Relaxed structures: Fm-3m SnTe(111) on R-3m GeSb2Te4(0001)

2 cells of SnTe(111) on 2 of GeSb2Te4(0001), with [1-10] along [1-210]; the film is strained by −4.9% and −4.9% in the plane and +6.0% along its normal. The learned potential PET-MAD placed the film on the substrate, for up to three pairs of terminations. DFT then relaxed up to 6 Å on each side of the interface, with the rest of the substrate held and the rest of the film rigid, and the same atoms of each slab alone.

The strained slab of Fm-3m SnTe(111) alone (14 Sn and 14 Te atoms), relaxed in r2SCAN+rVV10:
28
Lattice="4.2598 0 0 0 7.3783 0 0 0 40.32" pbc="T T F"
Sn 2.143 3.731 7.001
Te 0.013 2.313 8.427
Te 2.142 6.208 8.572
Sn 0.013 4.908 10.273
Sn 2.143 1.216 10.684
Te 0.013 7.291 12.353
Te 2.142 3.688 12.486
Sn 0.013 2.431 14.346
Sn 2.143 6.12 14.346
Te 2.143 1.201 16.285
Te 0.013 4.89 16.285
Sn 2.143 3.661 18.223
Sn 0.013 7.35 18.223
Te 0.013 2.431 20.162
Te 2.143 6.12 20.162
Sn 2.143 1.201 22.1
Sn 0.013 4.89 22.1
Te 2.143 3.661 24.038
Te 0.013 7.35 24.038
Sn 0.013 2.431 25.977
Sn 2.143 6.12 25.977
Te 0.012 4.9 27.862
Te 2.141 1.22 27.984
Sn 0.014 7.306 29.69
Sn 2.141 3.641 30.062
Te 0.01 2.413 31.791
Te 2.141 6.191 31.935
Sn 0.011 4.819 33.431
